Relaxed structures from a DFT study of the reaction O-Hf(NEt2)3* + NH3 → O-Hf(NH2)(NEt2)2* + HNEt2 (co-reactant's ligand exchange; following O-H* + Hf(NEt2)4 → O-Hf(NEt2)3* + HNEt2; the grafted Hf is bonded to one O and one OH of the surface) on α-cristobalite SiO2(101) with 4.9 single silanols per nm²

They can include metastable forms and reference structures, such as a clean host or a free molecule. Learned potentials proposed many of the starting structures, and made any amorphous part.

A slab (C12H48HfN4O64Si32), relaxed in r2SCAN+rVV10 with the first 40 atoms held:
161
Lattice="12.8567 0 0 -2.0524 12.6918 0 0 0 27.5" pbc="T T F"
H 7.08 2.814 6
H 3.353 5.987 6
H -0.375 9.16 6
H 8.755 12.333 6
H 1.73 0.184 6.474
H 10.859 3.357 6.474
H 7.132 6.53 6.474
H 3.405 9.703 6.474
O 5.86 1.102 7.332
O 2.133 4.275 7.332
O 11.262 7.448 7.332
O 7.535 10.621 7.332
Si 6.589 2.542 7.355
Si 2.862 5.715 7.355
Si -0.866 8.888 7.355
Si 8.264 12.061 7.355
Si 2.254 0.294 7.843
O 9.266 0.518 7.774
Si 11.383 3.467 7.843
O 5.539 3.691 7.774
Si 7.656 6.64 7.843
O 1.812 6.864 7.774
Si 3.929 9.813 7.843
O 10.942 10.037 7.774
O 0 2.816 7.898
O 9.129 5.989 7.898
O 5.402 9.162 7.898
O 1.675 12.335 7.898
Si 5.232 0.017 8.345
O 2.383 1.84 8.29
Si 1.505 3.19 8.345
O 11.512 5.013 8.29
Si 10.634 6.363 8.345
O 7.785 8.186 8.29
Si 6.907 9.536 8.345
O 4.058 11.358 8.29
O 7.806 2.577 8.414
O 4.078 5.75 8.414
O 0.351 8.923 8.414
O 9.48 12.096 8.414
Si 9.1 1.72 8.844
O 10.409 2.667 8.868
Si 5.382 4.894 8.85
O 6.68 5.853 8.862
Si 1.65 8.062 8.855
O 2.952 9.019 8.863
Si 10.782 11.239 8.859
O -0.776 12.197 8.863
O 5.222 0.684 9.812
O 1.533 3.795 9.843
O 10.66 7 9.825
O 6.93 10.18 9.825
O 8.833 1.147 10.33
O 1.468 7.457 10.342
O 5.234 4.316 10.351
O 10.61 10.688 10.369
O 9.288 5.268 11.242
O 5.503 8.473 11.214
O 1.753 11.688 11.222
Si 4.571 0.419 11.262
O 0.102 2.149 11.316
Si 0.898 3.563 11.306
Si 10.024 6.714 11.274
Si 6.279 9.889 11.266
O -0.118 4.774 11.636
O 8.967 7.884 11.63
O 5.234 11.062 11.645
O 3.58 1.616 11.681
Si 9.398 1.29 11.834
O 10.862 0.631 11.914
Si 5.729 4.525 11.879
Si 1.953 7.679 11.873
Si 11.092 10.852 11.912
O 7.198 3.906 12.144
O 3.431 7.066 12.119
O -0.287 10.26 12.142
O 2.074 9.248 12.209
O 5.793 0.443 12.329
O 9.555 2.836 12.284
O 5.837 6.089 12.264
Si 12.353 1.072 12.367
O 2.058 3.585 12.434
Si 8.755 4.241 12.384
O 11.185 6.754 12.393
Si 4.974 7.449 12.361
O 7.444 9.906 12.387
Si 1.272 10.645 12.383
O -1.695 12.404 12.369
Si 8.761 9.037 12.75
Si 5.022 12.248 12.712
O 8.382 0.494 12.819
Si 3.401 2.763 12.821
O 4.677 3.76 12.826
Si -0.352 5.896 12.793
O 0.923 6.898 12.848
O 10.042 10.015 12.821
O 5.181 8.15 13.823
O 1.62 11.295 13.796
O 12.377 1.689 13.873
O 9.006 4.908 13.851
H 12.078 2.601 13.962
H 9.933 4.949 14.135
H 6.186 1.752 14.239
O -0.721 5.195 14.196
H 6.092 8.15 14.152
O 8.4 8.354 14.187
O 4.617 11.624 14.181
O 3.166 2.175 14.3
H 8.799 7.498 14.376
H 4.912 10.735 14.423
H 2.521 8.66 14.704
H -0.046 4.668 14.762
H 3.883 1.778 14.881
H 1.883 0.065 15.067
H -1.061 10.407 15.09
H 1.59 3.194 15.174
H 10.521 11.629 15.203
C 6.199 1.894 15.321
H 8.314 2.319 15.332
H 5.944 2.954 15.47
Hf 2.49 11.766 15.522
H 7.93 0.624 15.66
N 0.881 3.719 15.689
C 2.178 8.517 15.731
C -1.48 11.193 15.723
C 7.614 1.652 15.842
N 5.153 1.053 15.925
H 1.948 7.457 15.854
H 1.249 9.079 15.868
C -0.434 12.265 16.008
H 6.337 10.706 16.098
H 0.332 3.025 16.185
H 1.373 4.258 16.393
H 4.145 8.346 16.542
H 1.168 0.363 16.629
N 3.561 10.374 16.565
H 11.007 10.728 16.64
N 0.789 11.758 16.63
C 3.251 8.961 16.709
H 3.959 3.371 16.823
H 7.694 1.852 16.913
H 6.075 9.234 17.044
H 2.818 2.046 17.101
C 6.027 10.323 17.074
C 4.883 1.472 17.315
C 3.757 2.489 17.437
C 4.632 10.821 17.449
H 4.649 11.918 17.456
H 2.923 8.759 17.744
H 5.799 1.884 17.753
H 6.764 10.666 17.804
H 4.63 0.599 17.927
H 0 10.228 17.861
C 0.597 11.15 17.939
H 1.58 10.841 18.306
H 3.636 2.815 18.473
H 4.408 10.511 18.484
H -1.089 12.301 18.711
C -0.056 12.064 18.973
H 2.543 0.313 19.066
H -0.069 11.577 19.95

A slab (C12H48HfN4O64Si32), relaxed in r2SCAN+rVV10 with the first 40 atoms held:
161
Lattice="12.8567 0 0 -2.0524 12.6918 0 0 0 27.5" pbc="T T F"
H 7.08 2.814 6
H 3.353 5.987 6
H -0.375 9.16 6
H 8.755 12.333 6
H 1.73 0.184 6.474
H 10.859 3.357 6.474
H 7.132 6.53 6.474
H 3.405 9.703 6.474
O 5.86 1.102 7.332
O 2.133 4.275 7.332
O 11.262 7.448 7.332
O 7.535 10.621 7.332
Si 6.589 2.542 7.355
Si 2.862 5.715 7.355
Si -0.866 8.888 7.355
Si 8.264 12.061 7.355
Si 2.254 0.294 7.843
O 9.266 0.518 7.774
Si 11.383 3.467 7.843
O 5.539 3.691 7.774
Si 7.656 6.64 7.843
O 1.812 6.864 7.774
Si 3.929 9.813 7.843
O 10.942 10.037 7.774
O 0 2.816 7.898
O 9.129 5.989 7.898
O 5.402 9.162 7.898
O 1.675 12.335 7.898
Si 5.232 0.017 8.345
O 2.383 1.84 8.29
Si 1.505 3.19 8.345
O 11.512 5.013 8.29
Si 10.634 6.363 8.345
O 7.785 8.186 8.29
Si 6.907 9.536 8.345
O 4.058 11.358 8.29
O 7.806 2.577 8.414
O 4.078 5.75 8.414
O 0.351 8.923 8.414
O 9.48 12.096 8.414
Si 1.648 8.063 8.844
Si 9.108 1.72 8.85
O 10.407 2.678 8.864
Si 5.378 4.894 8.854
O 6.68 5.849 8.863
O 2.952 9.016 8.865
Si 10.785 11.239 8.85
O -0.777 12.2 8.862
O 5.235 0.686 9.812
O 1.535 3.817 9.831
O 10.635 7.002 9.829
O 6.903 10.158 9.837
O 8.951 1.133 10.35
O 1.423 7.44 10.314
O 10.626 10.655 10.347
O 5.193 4.335 10.357
O 1.751 11.682 11.186
Si 4.563 0.416 11.253
O 0.061 2.168 11.251
Si 0.873 3.572 11.277
O 9.208 5.338 11.27
Si 9.995 6.753 11.286
O 5.481 8.514 11.327
Si 6.278 9.92 11.303
O 3.56 1.614 11.649
O -0.142 4.784 11.607
O 8.975 7.951 11.661
O 5.261 11.121 11.673
Si 1.944 7.655 11.827
Si 9.428 1.356 11.88
Si 5.672 4.525 11.893
Si -1.719 10.87 11.871
O 3.407 7.005 12.025
O 7.139 3.889 12.117
O -0.258 10.245 12.13
O 10.887 0.729 12.182
O 2.111 9.223 12.152
O -1.617 12.439 12.236
O 5.753 0.423 12.35
O 9.535 2.919 12.253
O 5.803 6.084 12.307
Si 1.308 10.619 12.342
Si 12.445 1.11 12.386
O 2.011 3.567 12.421
Si 8.678 4.284 12.386
O 11.17 6.767 12.394
Si 4.92 7.431 12.4
O 7.473 9.958 12.392
Si -0.364 5.911 12.75
O 8.366 0.58 12.828
Si 3.353 2.738 12.811
O 4.62 3.748 12.834
O 0.904 6.912 12.819
Si 8.807 9.117 12.771
O 10.067 10.119 12.82
Si 5.021 12.296 12.757
O 1.7 11.242 13.754
O -0.176 1.755 13.867
O 8.836 4.923 13.872
O 5.101 7.993 13.914
H 0.735 1.736 14.194
H 9.737 5.063 14.19
O -0.687 5.206 14.182
H 4.624 8.773 14.222
H 6.222 1.583 14.283
O 3.059 2.093 14.255
H -0.308 4.336 14.341
O 8.648 8.534 14.281
O 4.741 11.695 14.253
H 8.087 7.76 14.394
H 7.692 11.941 14.537
H 2.306 8.419 14.648
H 5.648 11.486 14.731
H 3.769 1.634 14.812
H -1.02 10.344 15.018
H 7.554 10.402 15.068
H 0.005 12.633 15.072
N 7.175 11.341 15.172
H 10.636 11.63 15.18
C 6.058 1.851 15.325
H 5.682 2.884 15.296
H 8.125 2.442 15.49
Hf 2.615 11.603 15.476
C 1.938 8.348 15.674
C -1.389 11.129 15.682
H 1.596 7.324 15.824
H 1.077 9.014 15.766
N 5.006 0.983 15.879
C -0.285 12.132 16
C 7.397 1.853 16.054
H 7.392 11.646 16.114
H 7.784 0.836 16.157
H 6.111 9.188 16.329
H 3.847 7.969 16.541
N 3.549 10.052 16.46
H 11.076 10.652 16.582
N 0.913 11.536 16.589
H 1.365 0.233 16.65
C 3.038 8.702 16.657
H 7.318 2.292 17.049
H 3.414 1.371 17.198
C 4.496 1.528 17.154
H 4.656 2.615 17.16
H 4.982 11.397 17.151
C 5.816 9.417 17.355
C 4.629 10.382 17.382
H 2.667 8.585 17.69
H 0.093 9.935 17.704
H 5.574 8.474 17.845
H 6.671 9.845 17.882
C 0.676 10.858 17.856
H 1.645 10.538 18.246
C 5.118 0.918 18.406
H 6.201 1.043 18.424
H 4.25 10.43 18.419
H 2.85 12.54 18.459
H -1.061 11.929 18.633
C -0.031 11.701 18.914
H 0.49 12.646 19.079
H 4.708 1.382 19.308
H -0.062 11.158 19.861

A slab (C12H48HfN4O64Si32), relaxed in r2SCAN+rVV10 with the first 40 atoms held:
161
Lattice="12.8567 0 0 -2.0524 12.6918 0 0 0 27.5" pbc="T T F"
H 7.08 2.814 6
H 3.353 5.987 6
H -0.375 9.16 6
H 8.755 12.333 6
H 1.73 0.184 6.474
H 10.859 3.357 6.474
H 7.132 6.53 6.474
H 3.405 9.703 6.474
O 5.86 1.102 7.332
O 2.133 4.275 7.332
O 11.262 7.448 7.332
O 7.535 10.621 7.332
Si 6.589 2.542 7.355
Si 2.862 5.715 7.355
Si -0.866 8.888 7.355
Si 8.264 12.061 7.355
Si 2.254 0.294 7.843
O 9.266 0.518 7.774
Si 11.383 3.467 7.843
O 5.539 3.691 7.774
Si 7.656 6.64 7.843
O 1.812 6.864 7.774
Si 3.929 9.813 7.843
O 10.942 10.037 7.774
O 0 2.816 7.898
O 9.129 5.989 7.898
O 5.402 9.162 7.898
O 1.675 12.335 7.898
Si 5.232 0.017 8.345
O 2.383 1.84 8.29
Si 1.505 3.19 8.345
O 11.512 5.013 8.29
Si 10.634 6.363 8.345
O 7.785 8.186 8.29
Si 6.907 9.536 8.345
O 4.058 11.358 8.29
O 7.806 2.577 8.414
O 4.078 5.75 8.414
O 0.351 8.923 8.414
O 9.48 12.096 8.414
Si 9.108 1.72 8.849
Si 1.651 8.062 8.849
O 10.406 2.679 8.864
Si 5.379 4.891 8.85
O 6.678 5.851 8.862
O 2.952 9.019 8.863
Si 10.785 11.239 8.851
O -0.778 12.201 8.862
O 5.224 0.695 9.807
O 1.518 3.825 9.828
O 10.641 7.005 9.828
O 6.888 10.185 9.828
O 8.949 1.128 10.347
O 5.208 4.294 10.34
O 1.461 7.445 10.328
O 10.627 10.654 10.348
Si 4.536 0.464 11.247
O 1.707 11.739 11.209
O 0.031 2.21 11.275
Si 0.848 3.611 11.275
O 9.176 5.372 11.268
Si 9.976 6.777 11.275
O 5.467 8.553 11.306
Si 6.24 9.971 11.289
O 3.543 1.68 11.616
O -0.156 4.839 11.591
O 8.965 7.99 11.622
O 5.23 11.172 11.668
Si 9.414 1.37 11.878
Si 5.673 4.533 11.873
Si 1.947 7.705 11.851
Si -1.733 10.886 11.876
O 3.406 7.067 12.118
O 2.088 9.278 12.133
O 10.869 0.745 12.201
O 9.536 2.94 12.219
O 7.136 3.907 12.158
O 5.812 6.107 12.194
O -0.276 10.276 12.168
O -1.645 12.459 12.223
O 5.728 0.488 12.342
Si 12.427 1.133 12.398
O 1.99 3.626 12.415
Si 8.681 4.3 12.384
O 11.135 6.802 12.405
Si 4.947 7.455 12.387
O 7.442 10.015 12.378
Si 1.292 10.669 12.371
Si -0.38 5.96 12.74
Si 8.76 9.151 12.727
O 8.341 0.618 12.83
Si 3.332 2.79 12.793
O 4.602 3.799 12.828
O 0.88 6.967 12.825
O 10.042 10.123 12.816
Si 4.984 12.346 12.756
O 1.692 11.283 13.78
O -0.182 1.754 13.884
O 8.919 4.924 13.871
O 5.125 8.033 13.894
H 0.735 1.745 14.198
O 3.029 2.131 14.226
H 9.838 4.928 14.171
O -0.716 5.248 14.169
H 6.031 8.135 14.208
O 8.4 8.519 14.193
H 6.19 1.654 14.302
O 4.675 11.773 14.256
H -0.239 4.44 14.384
H 8.902 7.754 14.489
H 7.637 11.954 14.575
H 2.678 8.747 14.67
H 5.545 11.515 14.743
H 3.746 1.682 14.794
H -1.018 10.321 15.024
H -0.068 12.641 15.009
H 7.501 10.43 15.141
H 10.594 11.575 15.104
N 7.112 11.365 15.216
C 6.013 1.936 15.339
H 5.659 2.975 15.294
H 8.089 2.48 15.539
Hf 2.583 11.706 15.521
C -1.43 11.12 15.645
H 2.023 7.474 15.69
C 2.241 8.542 15.65
H 1.294 9.082 15.735
N 4.93 1.095 15.88
C -0.362 12.167 15.949
C 7.338 1.907 16.091
H 7.7 0.881 16.196
H 7.308 11.695 16.154
H 1.247 0.275 16.563
H 4.119 8.315 16.629
H 11.027 10.669 16.556
N 0.841 11.629 16.58
C 3.219 8.933 16.744
N 3.562 10.346 16.693
H 6.17 9.681 16.893
H 4.452 2.794 17.021
H 3.254 1.508 17.075
C 4.33 1.704 17.085
H 7.253 2.345 17.086
H 4.781 11.79 17.558
H 2.795 8.684 17.733
H 0.034 10.018 17.69
C 4.482 10.751 17.744
C 0.587 10.959 17.848
C 5.735 9.883 17.873
H 5.513 8.922 18.338
H 1.554 10.669 18.267
C 4.888 1.211 18.416
H 4.701 0.143 18.537
H 5.962 1.376 18.497
H 6.481 10.384 18.495
H -1.197 11.997 18.562
H 3.975 10.758 18.726
C -0.172 11.795 18.876
H 2.375 0.061 19.046
H 4.402 1.729 19.248
H -0.218 11.262 19.828

A slab (C12H48HfN4O64Si32), relaxed in r2SCAN+rVV10 with the first 40 atoms held:
161
Lattice="12.8567 0 0 -2.0524 12.6918 0 0 0 27.5" pbc="T T F"
H 7.08 2.814 6
H 3.353 5.987 6
H -0.375 9.16 6
H 8.755 12.333 6
H 1.73 0.184 6.474
H 10.859 3.357 6.474
H 7.132 6.53 6.474
H 3.405 9.703 6.474
O 5.86 1.102 7.332
O 2.133 4.275 7.332
O 11.262 7.448 7.332
O 7.535 10.621 7.332
Si 6.589 2.542 7.355
Si 2.862 5.715 7.355
Si -0.866 8.888 7.355
Si 8.264 12.061 7.355
Si 2.254 0.294 7.843
O 9.266 0.518 7.774
Si 11.383 3.467 7.843
O 5.539 3.691 7.774
Si 7.656 6.64 7.843
O 1.812 6.864 7.774
Si 3.929 9.813 7.843
O 10.942 10.037 7.774
O 0 2.816 7.898
O 9.129 5.989 7.898
O 5.402 9.162 7.898
O 1.675 12.335 7.898
Si 5.232 0.017 8.345
O 2.383 1.84 8.29
Si 1.505 3.19 8.345
O 11.512 5.013 8.29
Si 10.634 6.363 8.345
O 7.785 8.186 8.29
Si 6.907 9.536 8.345
O 4.058 11.358 8.29
O 7.806 2.577 8.414
O 4.078 5.75 8.414
O 0.351 8.923 8.414
O 9.48 12.096 8.414
Si 10.782 11.236 8.849
Si 9.107 1.719 8.852
O 10.407 2.676 8.865
Si 5.381 4.893 8.852
O 6.679 5.853 8.863
Si 1.651 8.064 8.851
O 2.952 9.022 8.862
O -0.778 12.198 8.863
O 5.215 0.694 9.808
O 1.493 3.825 9.831
O 10.649 7.018 9.815
O 6.915 10.192 9.823
O 1.479 7.461 10.338
O 10.605 10.624 10.332
O 8.934 1.131 10.351
O 5.228 4.314 10.354
O 5.465 8.54 11.243
O 1.699 11.749 11.23
Si 4.538 0.467 11.252
O 0.041 2.229 11.326
Si 0.839 3.641 11.296
O 9.209 5.366 11.258
Si 9.987 6.789 11.261
Si 6.258 9.947 11.271
O 3.556 1.683 11.641
O -0.151 4.869 11.633
O 8.953 7.99 11.584
O 5.234 11.143 11.643
Si 9.414 1.361 11.881
Si 5.698 4.555 11.886
Si 1.947 7.724 11.867
Si 11.096 10.858 11.859
O -0.298 10.248 12.137
O 10.869 0.732 12.169
O 9.53 2.927 12.233
O 7.162 3.949 12.192
O 5.811 6.127 12.231
O 3.413 7.105 12.157
O 2.09 9.302 12.154
O -1.648 12.437 12.165
O 5.75 0.49 12.329
Si 12.423 1.104 12.394
O 2.02 3.664 12.401
Si 8.72 4.314 12.395
O 11.144 6.845 12.381
Si 4.96 7.488 12.375
O 7.42 9.974 12.396
Si 1.252 10.671 12.37
Si 8.75 9.114 12.733
Si 5 12.325 12.711
O 8.341 0.595 12.831
Si 3.345 2.82 12.785
O 4.63 3.805 12.837
Si -0.392 5.994 12.79
O 0.888 6.993 12.842
O 10.022 10.105 12.813
O 5.2 8.153 13.847
O 1.589 11.293 13.8
O -0.175 1.628 13.914
O 9.001 4.955 13.867
H 9.934 4.975 14.138
H 6.121 8.17 14.144
H 0.762 1.68 14.152
O 3.024 2.193 14.24
O -0.764 5.353 14.215
O 8.406 8.406 14.163
O 4.596 11.708 14.188
H 6.127 1.639 14.272
H 8.848 7.574 14.361
H 4.955 10.855 14.471
H 2.615 8.696 14.615
H 3.734 1.714 14.797
H -0.1 4.824 14.768
H -1.024 10.356 15.045
H 10.575 11.592 15.2
H -0.099 12.684 15.179
C 5.999 1.895 15.323
H 5.691 2.95 15.319
H 1.68 3.497 15.321
H 8.087 2.385 15.479
Hf 2.482 11.713 15.527
C 2.302 8.475 15.637
H 2.133 7.399 15.698
C -1.446 11.11 15.713
N 0.848 3.889 15.759
H 1.347 8.974 15.824
N 4.889 1.091 15.869
H 7.706 0.753 16.035
C 7.35 1.786 16.022
H 0.246 3.107 15.991
H 6.405 10.783 16.02
C -0.389 12.141 16.087
H 4.286 8.341 16.408
N 3.636 10.346 16.521
H 1.137 4.32 16.629
C 3.375 8.918 16.615
H 11.012 10.601 16.592
N 0.823 11.575 16.677
H 1.221 0.206 16.755
H 6.187 9.261 16.894
H 7.315 2.156 17.047
H 4.422 2.796 17.006
C 6.114 10.346 16.979
H 3.232 1.502 17.09
C 4.308 1.705 17.081
C 4.713 10.792 17.398
H 4.698 11.886 17.449
H 3.073 8.666 17.647
H 0.038 9.914 17.722
H 6.853 10.67 17.716
C 0.608 10.837 17.913
H 1.589 10.518 18.277
C 4.887 1.228 18.409
H 4.519 10.44 18.425
H 4.743 0.151 18.523
H 5.952 1.439 18.492
H -1.137 11.851 18.738
C -0.104 11.626 19.008
H 4.378 1.721 19.241
H 0.408 12.57 19.207
H -0.128 11.046 19.933

A slab (C12H45HfN3O64Si32), relaxed in r2SCAN+rVV10 with the first 40 atoms held:
157
Lattice="12.8567 0 0 -2.0524 12.6918 0 0 0 27.5" pbc="T T F"
H 7.08 2.814 6
H 3.353 5.987 6
H -0.375 9.16 6
H 8.755 12.333 6
H 1.73 0.184 6.474
H 10.859 3.357 6.474
H 7.132 6.53 6.474
H 3.405 9.703 6.474
O 5.86 1.102 7.332
O 2.133 4.275 7.332
O 11.262 7.448 7.332
O 7.535 10.621 7.332
Si 6.589 2.542 7.355
Si 2.862 5.715 7.355
Si -0.866 8.888 7.355
Si 8.264 12.061 7.355
Si 2.254 0.294 7.843
O 9.266 0.518 7.774
Si 11.383 3.467 7.843
O 5.539 3.691 7.774
Si 7.656 6.64 7.843
O 1.812 6.864 7.774
Si 3.929 9.813 7.843
O 10.942 10.037 7.774
O 0 2.816 7.898
O 9.129 5.989 7.898
O 5.402 9.162 7.898
O 1.675 12.335 7.898
Si 5.232 0.017 8.345
O 2.383 1.84 8.29
Si 1.505 3.19 8.345
O 11.512 5.013 8.29
Si 10.634 6.363 8.345
O 7.785 8.186 8.29
Si 6.907 9.536 8.345
O 4.058 11.358 8.29
O 7.806 2.577 8.414
O 4.078 5.75 8.414
O 0.351 8.923 8.414
O 9.48 12.096 8.414
Si 9.108 1.72 8.852
O 10.407 2.679 8.863
Si 5.377 4.89 8.853
O 6.679 5.847 8.864
Si 1.65 8.065 8.854
O 2.954 9.019 8.864
Si 10.778 11.238 8.85
O -0.775 12.192 8.865
O 5.242 0.666 9.825
O 1.521 3.839 9.816
O 10.667 7.002 9.825
O 6.915 10.175 9.827
O 5.189 4.301 10.348
O 10.557 10.661 10.343
O 8.945 1.149 10.354
O 1.458 7.491 10.353
O 0.093 2.155 11.245
O 9.201 5.34 11.231
O 1.74 11.678 11.198
Si 4.582 0.401 11.274
Si 0.863 3.582 11.259
Si 9.994 6.752 11.262
O 5.489 8.502 11.255
Si 6.264 9.924 11.279
O -0.164 4.783 11.599
O 8.977 7.959 11.595
O 5.243 11.118 11.644
O 3.575 1.604 11.662
Si 9.415 1.366 11.89
Si 5.668 4.509 11.881
Si 1.934 7.7 11.888
Si 11.065 10.852 11.868
O 7.144 3.903 12.128
O 3.404 7.081 12.13
O -0.324 10.218 12.058
O 10.884 0.759 12.166
O 5.786 6.076 12.242
O 9.534 2.934 12.266
O 2.048 9.263 12.272
Si 1.211 10.648 12.339
O -1.662 12.413 12.261
O 5.749 0.381 12.393
Si 12.44 1.115 12.387
O 2.033 3.621 12.367
Si 8.685 4.3 12.368
O 11.145 6.763 12.4
Si 4.953 7.451 12.373
O 7.441 9.945 12.389
Si -0.383 5.906 12.747
Si 8.754 9.078 12.745
O 8.343 0.601 12.822
Si 3.337 2.755 12.784
O 4.631 3.73 12.847
O 0.882 6.911 12.837
O 10.028 10.071 12.84
Si 5.047 12.261 12.777
O -0.155 1.789 13.849
O 8.895 4.996 13.832
O 1.424 11.355 13.761
O 5.147 8.093 13.853
H 0.769 1.786 14.149
O 2.922 2.138 14.217
H 9.8 4.96 14.173
O -0.713 5.182 14.171
H 6.054 8.231 14.158
O 8.423 8.348 14.166
H -0.349 4.3 14.307
H 8.707 7.432 14.264
O 4.923 11.664 14.272
H 4.401 10.889 14.536
H 5.893 1.513 14.569
H 3.556 1.679 14.839
H -1.031 11.308 14.881
H 1.8 9.084 15.223
H 3.383 8.378 15.399
C 5.759 1.727 15.633
H 10.374 9.454 15.627
Hf 1.875 11.755 15.625
H 5.541 2.803 15.692
H -0.781 8.977 15.747
H 7.867 2.041 15.904
C 2.626 8.959 15.938
H 5.921 9.966 15.985
C -1.132 11.107 15.951
N 4.57 0.992 16.112
C -1.544 9.652 16.147
H 7.354 0.387 16.214
C 7.074 1.431 16.345
N 3.147 10.299 16.26
H 10.92 11.767 16.301
N 0.131 11.467 16.594
H 5.251 8.503 16.724
H 3.64 2.733 16.849
H 1.647 7.239 16.784
C 5.466 9.56 16.89
C 2.113 8.163 17.131
C 3.854 1.707 17.184
H 11.167 9.409 17.202
H 2.882 1.225 17.307
C 4.205 10.334 17.264
H 7.029 1.654 17.41
H 4.465 11.383 17.432
H 1.369 8.733 17.69
H 6.199 9.629 17.697
H 2.921 7.892 17.812
C 0.145 11.372 18.05
H 3.828 9.955 18.225
H 1.184 0.571 18.427
H 0.03 10.329 18.38
H 1.14 11.681 18.4
C 4.554 1.765 18.538
H 5.421 2.425 18.522
H -1.917 11.851 18.542
C -0.912 12.221 18.75
H 4.889 0.773 18.851
H 3.863 2.148 19.293
H -0.764 12.187 19.831

A slab (C8H37HfN3O64Si32), relaxed in r2SCAN+rVV10 with the first 40 atoms held:
145
Lattice="12.8567 0 0 -2.0524 12.6918 0 0 0 27.5" pbc="T T F"
H 7.08 2.814 6
H 3.353 5.987 6
H -0.375 9.16 6
H 8.755 12.333 6
H 1.73 0.184 6.474
H 10.859 3.357 6.474
H 7.132 6.53 6.474
H 3.405 9.703 6.474
O 5.86 1.102 7.332
O 2.133 4.275 7.332
O 11.262 7.448 7.332
O 7.535 10.621 7.332
Si 6.589 2.542 7.355
Si 2.862 5.715 7.355
Si -0.866 8.888 7.355
Si 8.264 12.061 7.355
Si 2.254 0.294 7.843
O 9.266 0.518 7.774
Si 11.383 3.467 7.843
O 5.539 3.691 7.774
Si 7.656 6.64 7.843
O 1.812 6.864 7.774
Si 3.929 9.813 7.843
O 10.942 10.037 7.774
O 0 2.816 7.898
O 9.129 5.989 7.898
O 5.402 9.162 7.898
O 1.675 12.335 7.898
Si 5.232 0.017 8.345
O 2.383 1.84 8.29
Si 1.505 3.19 8.345
O 11.512 5.013 8.29
Si 10.634 6.363 8.345
O 7.785 8.186 8.29
Si 6.907 9.536 8.345
O 4.058 11.358 8.29
O 7.806 2.577 8.414
O 4.078 5.75 8.414
O 0.351 8.923 8.414
O 9.48 12.096 8.414
Si 1.651 8.062 8.849
Si 9.108 1.72 8.854
O 10.407 2.677 8.864
Si 5.378 4.893 8.852
O 6.679 5.85 8.862
O 2.951 9.021 8.863
Si 10.78 11.237 8.853
O -0.776 12.194 8.864
O 5.224 0.666 9.822
O 1.52 3.834 9.822
O 10.656 7.012 9.821
O 6.912 10.19 9.823
O 1.468 7.442 10.328
O 10.582 10.661 10.349
O 8.94 1.147 10.36
O 5.203 4.318 10.351
O 9.191 5.362 11.238
O 5.447 8.55 11.245
Si 4.546 0.472 11.273
O 0.076 2.183 11.263
Si 0.854 3.605 11.268
Si 9.98 6.777 11.261
Si 6.248 9.955 11.269
O 1.708 11.752 11.289
O 3.565 1.703 11.613
O -0.174 4.813 11.586
O 8.961 7.985 11.59
O 5.237 11.165 11.632
Si 9.416 1.377 11.893
Si 5.672 4.555 11.884
Si 1.937 7.698 11.856
Si 11.076 10.865 11.88
O 3.406 7.087 12.143
O 2.063 9.272 12.149
O -0.318 10.237 12.11
O 10.879 0.769 12.181
O 7.139 3.937 12.155
O 5.807 6.129 12.224
O 9.52 2.945 12.256
O -1.661 12.432 12.25
O 5.751 0.512 12.364
Si 12.439 1.127 12.397
O 2.003 3.654 12.399
Si 8.685 4.321 12.378
O 11.135 6.796 12.394
Si 4.949 7.486 12.37
O 7.413 9.971 12.392
Si 1.23 10.642 12.384
Si -0.391 5.938 12.734
Si 8.737 9.106 12.74
Si 5.003 12.335 12.718
O 8.347 0.603 12.84
Si 3.335 2.811 12.789
O 4.613 3.811 12.845
O 0.876 6.938 12.819
O 10.01 10.096 12.831
O 8.925 5 13.843
O 5.174 8.151 13.842
O 1.525 11.191 13.848
O -0.159 1.781 13.868
H 0.762 1.775 14.172
O 3.016 2.139 14.212
H 9.838 4.972 14.163
O -0.731 5.221 14.159
H 6.088 8.163 14.159
O 8.384 8.382 14.158
O 4.617 11.679 14.181
H -0.307 4.376 14.341
H 8.754 7.506 14.311
H 4.984 10.82 14.435
H 3.765 1.687 14.737
H 2.502 8.558 14.703
H -0.961 10.57 15.064
H 5.818 1.349 15.299
H 2.016 0.16 15.437
Hf 2.5 11.585 15.527
H 10.622 11.738 15.452
N 4.959 0.952 15.664
C 2.266 8.367 15.753
C -1.359 11.218 15.848
H 2.075 7.298 15.855
H 6.449 10.468 15.884
H 1.343 8.898 16.005
C -0.295 12.217 16.292
H 4.305 8.209 16.364
H 4.747 1.438 16.528
N 3.69 10.226 16.484
C 3.424 8.805 16.633
H -1.692 10.586 16.673
N 0.93 11.586 16.79
C 6.177 10.174 16.902
H 1.343 0.206 17.049
H 6.221 9.086 16.961
H 4.823 11.803 17.25
C 4.8 10.706 17.3
H 6.945 10.573 17.567
H 3.201 8.577 17.689
C 0.816 11.037 18.132
H -0.139 10.506 18.247
H 1.604 10.289 18.265
H 4.618 10.455 18.358
H 2.235 0.175 19.131
C 0.944 12.091 19.228
H 1.924 12.573 19.178
H 0.836 11.639 20.217
